Relaxed structures: amorphous Ta52Al29Pb19 oxide

A learned potential made each cell by melting and quenching, and DFT then relaxed it at 0 K.

A cell of the glass, with its volume free (Al10O67Pb7Ta18), relaxed in r2SCAN+rVV10:
102
Lattice="11.3565 0 0 0 11.3565 0 0 0 11.3565" pbc="T T T"
Ta 2.334 0.028 0.129
O 0.955 5.845 0.079
O 9.046 10.602 0.145
Al 7.922 0.662 0.238
O 8.413 6.742 0.245
O 6.133 5.148 0.255
Ta 4.458 5.998 0.264
O 1.536 9.682 0.491
O 3.968 10.088 0.506
O 7.801 2.477 0.596
Ta 8.624 8.805 0.553
O 9.668 4.243 0.683
Ta 10.604 5.995 0.729
O 3.531 1.395 0.809
Al 2.975 8.57 0.754
O 0.844 0.889 1.021
O 10.404 7.924 1.112
O 4.45 7.576 1.561
O 3.587 5.159 1.775
O 5.536 2.461 2.042
O 0.928 3.35 2.044
O 2.059 7.739 2.032
O 7.731 0.583 2.101
O 8.238 9.29 2.322
Al 4.031 1.695 2.477
O 10.22 0.182 2.608
Ta 0.025 1.774 2.627
Ta 7.293 2.502 2.589
Al 2.352 4.164 2.571
O 10.675 5.594 2.598
Pb 0.426 9.169 2.587
O 7.597 4.392 2.828
O 9.681 2.799 3.034
Ta 3.461 6.883 3.224
O 3.267 2.972 3.457
Ta 8.609 10.87 3.516
O 2.05 5.527 3.65
O 3.619 0.491 3.68
Ta 9.28 4.682 3.673
O 1.043 1.434 4.124
O 4.979 6.265 4.11
O 8.758 6.538 4.149
O 6.943 2.001 4.327
O 9.741 9.494 4.361
O 3.037 8.18 4.516
O 11.312 7.416 4.64
O 6.987 10.856 4.574
Al 0.719 5.858 4.714
O 9.378 0.621 5.005
O 10.961 4.546 4.964
Ta 2.914 1.626 5.118
Pb 5.63 8.799 5.079
Ta 9.433 7.901 5.233
Pb 5.833 4.376 5.262
O 8.541 4.22 5.415
Al 6.165 0.818 5.596
O 4.715 1.923 5.636
O 7.775 8.432 5.987
O 2.259 3.261 6.112
O 1.723 6.103 6.168
Pb 1.526 8.623 6.197
Al 9.985 4.156 6.388
O 2.634 0.383 6.578
O 5.257 10.818 6.635
Ta 9.131 1.047 6.764
O 7.311 1.243 6.916
O 4.437 4.72 7.036
O 10.197 7.98 7.033
O 10.139 2.59 7.115
Ta 2.631 4.792 7.18
O 5.458 7.865 7.3
O 10.368 5.293 7.641
O 9.59 10.921 7.782
O 3.064 9.241 7.883
Ta 3.897 11.131 7.952
Pb 7.457 9.27 8.082
O 3.086 6.517 8.359
O 4.589 1.253 8.743
Ta 4.27 7.948 8.673
O 1.514 4.623 8.808
O 8.09 6.954 8.761
Ta 10.228 7.245 8.784
Al 11.155 4.502 9.016
O 0.686 7.23 9.141
O 4.966 9.785 9.345
O 7.76 4.271 9.622
O 2.412 0.085 9.664
O 10.715 3.024 9.765
Pb 10.615 11.102 9.829
Al 2.038 6.166 9.914
O 5.572 6.897 9.923
O 9.672 8.664 9.921
O 10.169 5.66 10.046
O 8.853 1.322 10.14
Ta 7.298 6.045 10.229
O 3.416 5.011 10.486
Pb 5.195 2.371 10.62
Ta 9.033 3.219 10.587
O 3.174 7.522 10.67
Al 5.531 10.117 10.996
O 6.283 0.32 11.071
O 6.841 8.94 11.26

A cell of the glass, with its volume free (Al10O66Pb6Ta18), relaxed in r2SCAN+rVV10:
100
Lattice="11.2856 0 0 0 11.2856 0 0 0 11.2856" pbc="T T T"
O 5.019 0.919 0.043
Pb 8.135 4.224 0.279
O 7.919 1.05 0.357
O 7.177 8.285 0.469
O 1.079 8.51 0.459
Ta 9.863 0.664 0.565
O 1.171 3.689 0.559
Al 2.688 4.563 0.581
Ta 0.416 6.723 0.616
Ta 8.935 8.769 0.844
O 4.66 9.27 0.875
O 9.747 2.685 0.959
O 3.75 3.174 1.005
Ta 2.704 9.293 1.132
O 2.197 6.066 1.322
Ta 6.336 0.865 1.422
O 10.383 5.272 1.543
O 2.313 11.012 1.598
Al 6.152 8.971 1.72
O 0.06 1.198 1.809
O 6.56 2.721 1.809
O 5.2 5.28 1.835
Ta 0.038 3.262 1.94
O 9.827 10.333 1.93
O 6.983 10.463 2.017
Al 5.076 3.58 2.116
O 8.961 7.858 2.501
O 0.26 7.199 2.599
O 2.647 8.32 2.703
Al 1.445 0.608 2.88
Al 9.935 6.473 2.889
O 5.158 0.865 3.04
O 1.603 2.421 3.133
O 7.5 5.356 3.072
O 5.98 7.984 3.107
O 1.068 4.763 3.216
Ta 5.696 6.209 3.391
Ta 1.952 6.596 3.559
Al 10.11 10.335 3.725
O 10.508 3.203 3.823
O 4.595 3.409 3.776
O 3.858 6.334 3.94
O 0.478 10.877 3.979
O 2.696 0.425 4.335
O 9.19 0.434 4.433
Ta 4.163 1.688 4.448
O 9.677 5.865 4.492
O 8.067 3.088 4.801
Ta 1.15 3.551 4.82
Ta 8.084 4.972 4.886
O 9.856 9.109 4.936
O 1.213 7.426 5.051
Ta 9.693 2.029 5.166
O 6.338 5.809 5.245
O 2.041 5.212 5.305
O 0.35 1.764 5.523
Al 1.279 0.19 5.58
O 2.763 2.714 5.553
O 4.901 1.574 6.161
O 11.189 4.348 6.207
Al 0.639 6.08 6.178
Pb 3.995 6.013 6.623
Ta 10.364 9.023 6.741
O 0.304 10.462 6.68
O 8.436 4.856 6.836
O 10.578 7.105 6.816
O 9.467 2.282 7.025
O 2.348 0.583 7.061
Ta 3.363 2.09 7.491
Pb 6.873 2.976 7.619
O 8.802 9.474 7.626
O 2.838 3.88 7.746
O 1.434 6.114 7.806
O 5.505 4.859 7.962
Pb 7.982 6.863 8.011
Ta 9.96 3.96 8.125
O 0.033 8.655 8.635
O 4.978 2.004 8.668
Al 0.062 6.91 8.697
O 4.661 7.24 8.676
O 9.918 5.803 8.822
O 0.328 3.682 8.895
Al 1.779 4.724 8.963
Pb 1.12 10.661 9.105
Pb 7.844 10.967 9.062
O 8.651 3.379 9.32
O 2.706 1.857 9.465
O 6.093 9.621 9.484
Ta 5.34 5.539 9.769
O 7.106 5.996 9.929
Ta 4.753 8.528 10.115
O 3.217 4.577 10.161
O 0.897 6.051 10.179
O 10.809 0.76 10.337
O 3.053 9.311 10.289
Ta 4.219 2.411 10.433
O 5.668 3.741 10.487
O 9.083 10.229 10.849
O 4.773 6.863 11.096
O 10.003 7.484 11.261

A cell of the glass, with its volume free (Al10O67Pb7Ta18), relaxed in r2SCAN+rVV10:
102
Lattice="11.1417 0 0 0 11.1417 0 0 0 11.1417" pbc="T T T"
Pb 2.659 0.706 0.02
O 0.417 1.593 0.257
O 0.525 7.179 0.282
O 4.719 5.758 0.604
Ta 10.261 0.2 0.658
Pb 7.502 2.753 0.72
Ta 3.649 4.221 0.682
Al 6.425 6.081 0.947
O 7.024 7.773 0.96
O 5.525 10.259 0.985
O 5.337 3.217 1.073
O 1.705 4.73 1.317
O 7.834 5.038 1.358
O 8.509 0.18 1.611
O 2.829 2.427 1.688
Ta 7.698 9.525 1.742
O 2.87 10.319 1.947
Pb 0.306 8.429 2.117
O 11.059 11.051 2.308
O 9.165 8.74 2.416
Ta 4.452 9.526 2.426
O 4.053 7.73 2.502
O 3.718 4.531 2.784
O 6.12 5.937 2.787
O 11.085 2.712 2.949
Ta 1.593 3.481 2.879
Pb 4.8 2.461 3.159
Al 4.411 6.122 3.177
O 6.449 9.795 3.21
Ta 7.832 5.062 3.306
O 9.62 5.814 3.255
O 7.558 3.209 3.396
Pb 1.568 0.061 3.985
Pb 9.218 1.779 4.146
O 1.232 4.972 4.06
O 2.494 2.473 4.291
O 4.218 10.148 4.269
O 0.22 7.43 4.735
Ta 10.791 5.652 4.76
O 7.343 6.002 4.94
O 4.056 6.227 4.887
O 9.446 4.014 5.036
O 6.821 0.814 5.134
Ta 5.904 10.298 5.187
O 6.779 8.659 5.446
O 5.569 3.879 5.667
O 0.442 10.03 5.846
O 4.416 1.37 5.914
Al 2.807 2.235 6.056
Al 6.183 2.247 6.129
Al 10.916 8.43 6.101
O 9.183 8.74 6.178
O 1.304 1.257 6.278
O 9.416 6.279 6.257
Ta 4.523 5.292 6.401
Ta 7.61 7.202 6.392
O 3.111 3.867 6.609
O 0.104 4.856 6.63
O 7.857 2.842 6.743
Ta 9.174 4.305 6.926
O 5.772 6.677 7.041
O 5.318 10.161 6.977
O 0.588 7.649 7.465
Ta 1.013 10.956 7.497
O 2.806 10.45 7.56
O 8.477 0.178 7.714
Al 1.08 5.943 7.675
O 2.876 5.899 7.699
Al 8.965 9.66 7.671
O 6.057 1.604 7.823
O 7.82 5.405 7.766
Ta 4.42 0.534 7.876
O 3.178 1.955 8.049
O 7.758 8.381 8.124
O 9.731 3.051 8.303
O 10.633 9.729 8.329
O 5.002 4.513 8.404
Pb 3.865 8.248 8.496
Ta 7.913 1.688 8.736
O 1.214 3.592 8.684
Ta 3.097 3.893 8.732
O 0.726 0.982 8.932
Al 6.627 4.866 8.986
O 0.489 6.163 9.305
O 7.347 3.404 9.583
Ta 0.223 8.126 9.605
O 4.572 11.107 9.635
O 5.794 8.819 9.742
O 1.888 8.914 9.652
Ta 11.02 2.631 9.764
O 9.398 7.751 9.96
O 6.949 0.802 10.065
Ta 7.538 7.944 10.061
O 9.404 1.441 10.194
O 6.807 6.129 10.21
O 3.617 2.9 10.318
O 2.66 5.13 10.269
Al 6.053 10.456 10.438
O 10.868 4.14 10.815
Al 0.929 5.485 10.949
O 7.828 9.733 10.877
O 10.837 9.751 11.078

A cell of the glass, with its volume free (Al10O66Pb6Ta18), relaxed in r2SCAN+rVV10:
100
Lattice="11.3112 0 0 0 11.3112 0 0 0 11.3112" pbc="T T T"
O 10.695 2.657 0.212
O 9.723 8.931 0.303
O 7.584 7.458 0.426
O 5.164 5.995 0.645
O 4.243 10.785 0.582
Pb 3.996 3.563 0.846
Pb 1.225 6.196 0.983
O 7.052 10.837 1.32
O 0.859 9.658 1.421
Al 7.909 1.021 1.504
O 0.85 1.137 1.759
Al 10.638 1.992 1.927
Al 4.619 7.08 1.905
O 5.283 8.655 1.927
Ta 5.416 10.479 2.092
O 9.438 0.775 2.252
O 2.913 7.231 2.316
Pb 8.624 7.91 2.374
O 10.298 6.317 2.558
Al 1.038 10.919 2.623
O 6.997 1.954 2.704
O 10.111 3.44 2.746
O 7.746 5.641 2.779
O 4.469 0.618 2.96
O 5.271 6.274 3.299
Ta 9.542 4.998 3.632
O 2.346 10.858 3.841
O 6.108 10.093 3.956
O 11.233 10.726 4.03
Al 2.853 7.006 4.054
O 3.094 5.28 4.201
Ta 6.648 5.749 4.402
Pb 8.95 10.686 4.395
Ta 6.984 2.396 4.486
O 3.246 2.605 4.547
O 5.591 3.935 4.477
O 7.984 4.066 4.727
Ta 3.818 0.751 4.754
O 1.207 7.012 4.754
O 8.719 6.419 4.943
O 6.567 7.626 4.985
O 10.852 4.727 5.064
O 8.38 1.416 5.275
O 5.55 1.452 5.327
O 3.772 7.954 5.26
Ta 3.812 4.136 5.443
Ta 5.534 9.145 5.502
Ta 1.179 10.713 5.57
O 4.178 10.488 5.825
O 2.23 0.85 6.042
O 5.18 5.614 6.138
Ta 0.676 5.845 6.053
O 1.706 9.114 6.286
Al 8.975 7.291 6.439
O 2.067 4.645 6.468
O 9.434 8.96 6.454
O 6.762 10.081 6.691
O 11.042 11.143 6.729
O 10.431 6.475 7.15
Pb 10.039 2.002 7.227
O 4.198 3.171 7.233
Ta 3.073 8.026 7.28
O 5.11 8.184 7.318
O 7.574 6.963 7.43
O 1.453 6.951 7.681
Al 10.054 10.027 7.687
Ta 5.891 6.367 7.792
O 6.557 4.457 8.012
O 8.868 11.301 8.132
O 6.584 1.362 8.309
Ta 5.602 2.955 8.441
Ta 7.012 10.77 8.4
O 3.84 6.483 8.487
O 2.929 9.306 8.546
O 8.963 3.108 8.934
O 0.531 1.936 9.045
O 10.901 9.184 8.989
Pb 2.129 4.025 9.086
Ta 11.136 6.953 9.061
O 5.201 10.612 9.291
O 7.636 9.394 9.503
O 0.166 5.245 9.646
O 9.375 7.05 9.625
O 5.985 6.366 9.738
O 4.932 3.265 10.111
Al 4.21 6.502 10.317
Ta 3.722 9.987 10.258
O 1.916 10.889 10.441
Al 8.498 8.284 10.506
O 0.841 7.743 10.592
Ta 0.907 1.32 10.713
Ta 9.003 3.243 10.711
O 10.713 0.036 10.84
O 3.93 8.212 10.785
O 2.95 5.362 10.911
Ta 0.061 9.598 11.02
O 2.309 2.525 11.058
O 7.964 4.693 11.234
O 7.942 1.852 11.283
Al 6.81 5.986 11.285

A cell of the glass, with its volume free (Al10O67Pb7Ta18), relaxed in r2SCAN+rVV10:
102
Lattice="11.3997 0 0 0 11.3997 0 0 0 11.3997" pbc="T T T"
O 1.178 4.009 0.265
O 7.021 9.492 0.306
O 1.295 6.842 0.474
Pb 10.221 3.63 0.598
Pb 9.319 8.999 0.744
Ta 2.273 8.367 0.923
O 4.17 8.603 0.856
Ta 3.146 4.288 0.99
Ta 6.973 1.874 1.134
O 5.003 4.558 1.163
Ta 5.554 10.015 1.244
O 8.843 1.495 1.303
O 2.965 2.486 1.68
O 0.152 1.866 1.838
O 1.025 9.486 1.82
O 6.192 0.389 1.908
O 7.588 5.615 1.891
O 2.619 5.344 2.318
O 6.793 3.142 2.378
O 2.782 0.007 2.467
O 10.348 5.017 2.458
O 9.353 10.561 2.629
Ta 10.116 0.86 2.747
Ta 5.93 5.109 2.852
O 9.168 7.806 2.928
Ta 1.803 1.64 2.977
O 5.026 6.69 2.984
O 2.762 8.301 3.031
O 5.71 9.299 3.004
Ta 8.903 6.014 3.221
O 0.436 0.166 3.534
Ta 1.911 10.034 3.557
Al 4.472 8.221 3.689
Pb 0.821 5.471 3.803
O 1.338 3.19 4.01
O 9.489 1.894 4.142
O 5.101 4.113 4.25
O 7.259 5.714 4.348
Pb 8.126 9.444 4.418
O 3.704 10.095 4.459
O 2.672 1.266 4.772
O 9.703 5.84 5.01
O 1.122 9.717 5.206
O 5.438 1.658 5.397
O 4.595 7.809 5.411
Ta 4.47 0.041 5.588
O 8.3 0.264 5.723
Al 1.919 2.769 5.683
O 7.426 3.603 5.773
Ta 8.674 2.203 6.019
O 9.87 8.755 5.954
Ta 5.215 3.47 6.094
O 0.918 4.298 6.177
Al 7.364 5.445 6.179
O 0.51 7.232 6.222
O 6.007 10.57 6.218
O 3.423 3.386 6.296
Al 9.751 7.016 6.293
Al 0.13 8.986 6.385
O 5.561 5.409 6.565
O 7.946 7.141 6.602
O 10.202 2.848 6.815
Ta 4.324 7.067 7.046
O 2.878 5.873 7.143
O 3.589 0.069 7.187
O 1.411 1.939 7.222
Ta 0.963 5.746 7.322
Ta 7.556 11.199 7.494
O 7.922 1.707 7.69
O 10.338 6.059 7.749
O 7.873 5.025 7.925
O 3.242 8.452 7.901
Al 0.075 2.781 8.03
O 5.549 3.049 8.063
O 0.358 9.381 8.098
O 9.427 10.953 8.096
Al 2.552 1.015 8.201
Al 7.372 7.763 8.156
O 7.314 9.464 8.29
O 5.686 7.301 8.373
O 6.097 0.293 8.741
O 0.728 4.304 8.793
Al 1.787 8.644 8.899
O 1.324 6.893 9.027
Ta 10.984 11.147 9.147
O 1.575 11.29 9.101
O 10.948 1.654 9.263
Al 5.353 1.777 9.291
Ta 9.09 5.585 9.305
Pb 5.059 9.717 9.365
O 3.591 1.665 9.464
O 8.275 7.224 9.582
Pb 6.045 4.721 9.695
Ta 1.183 5.486 10.45
O 8.262 4.362 10.451
O 10.629 5.65 10.543
O 3.116 5.204 10.628
O 2.116 9.091 10.577
O 6.143 2.269 10.84
O 10.572 10.6 10.807
Pb 2.479 0.519 11.261
O 4.541 11.034 11.336

A cell of the glass, with its volume free (Al10O66Pb6Ta18), relaxed in r2SCAN+rVV10:
100
Lattice="11.1416 0 0 0 11.1416 0 0 0 11.1416" pbc="T T T"
Pb 0.384 3.599 0.127
O 2.305 2.002 0.329
O 9.195 5.229 0.275
Al 7.66 9.361 0.294
O 3.979 9.534 0.354
O 5.282 6.984 0.504
O 9.082 10.375 0.469
O 5.289 0.922 0.611
O 0.966 10.217 0.741
Ta 3.685 7.832 1.087
O 3.124 5.808 1.321
O 6.467 3.973 1.354
Ta 10.501 10.705 1.575
Ta 5.976 2.166 1.821
O 6.912 9.403 1.858
O 7.851 1.8 2.009
O 4.181 3.114 2.104
O 10.526 1.374 2.202
Pb 7.352 5.856 2.282
Pb 2.943 1.01 2.418
O 2.307 8.084 2.459
Ta 3.455 4.715 2.73
O 4.668 8.455 2.765
O 1.611 4.06 2.867
O 8.967 4.234 2.897
O 10.336 9.732 3.105
Ta 9.193 2.507 3.286
O 5.076 5.657 3.391
O 5.577 1.359 3.454
Ta 6.411 9.101 3.647
O 7.593 7.801 4.122
Ta 3.108 8.762 4.091
O 2.39 10.42 4.073
O 2.594 2.181 4.443
O 10.794 2.858 4.489
O 7.112 10.563 4.505
Pb 9.87 7.862 4.61
O 8.124 2.008 4.734
O 2.937 5.152 4.7
Ta 1.285 3.706 4.76
Al 6.651 1.056 4.857
Pb 0.23 0.211 5.016
O 4.757 3.467 5.002
O 4.888 8.932 5.123
O 7.102 5.252 5.219
O 1.999 7.834 5.248
Ta 5.22 5.228 5.341
O 0.705 5.363 5.72
Al 2.393 6.315 6.02
O 9.816 9.724 5.986
Ta 3.883 2.099 6.131
O 5.581 1.324 6.177
O 9.382 5.741 6.261
O 4.218 6.637 6.286
O 1.86 3.022 6.509
O 3.172 0.394 6.563
O 1.022 10.29 6.817
O 6.85 7.186 7.012
O 5.735 4.671 7.173
Ta 7.676 5.461 7.162
Ta 5.334 8.396 7.191
O 10.693 1.403 7.316
O 6.384 9.9 7.406
Ta 10.917 5.695 7.529
O 10.817 7.687 7.477
O 3.51 9.066 7.64
O 8.143 3.65 7.738
O 1.814 6.153 7.695
Ta 10.575 9.471 7.693
O 3.986 2.907 7.853
O 10.778 3.839 7.87
Al 0.969 2.621 7.969
Ta 2.498 10.572 8.038
Ta 9.299 2.225 8.268
O 7.953 0.961 8.446
O 9.074 6.066 8.625
Al 7.472 10.449 8.648
O 1.791 1.215 8.684
Al 4.917 4.261 8.717
O 9.039 9.64 8.753
O 5.326 7.946 9.001
O 0.989 9.635 9.145
O 1.842 3.558 9.381
O 6.453 5.269 9.408
O 3.877 5.615 9.404
Al 2.163 6.158 9.439
O 3.882 0.237 9.467
O 0.307 5.902 9.593
Ta 3.181 2.154 9.863
O 10.039 2.37 9.966
Al 5.35 6.535 9.968
O 4.79 3.13 10.137
O 6.631 10.191 10.217
Ta 9.559 6.712 10.394
Pb 7.581 3.64 10.553
O 2.342 7.594 10.623
Al 1.049 8.858 10.739
Al 4.991 10.687 10.683
O 8.051 7.741 10.864
O 10.756 7.959 11.134
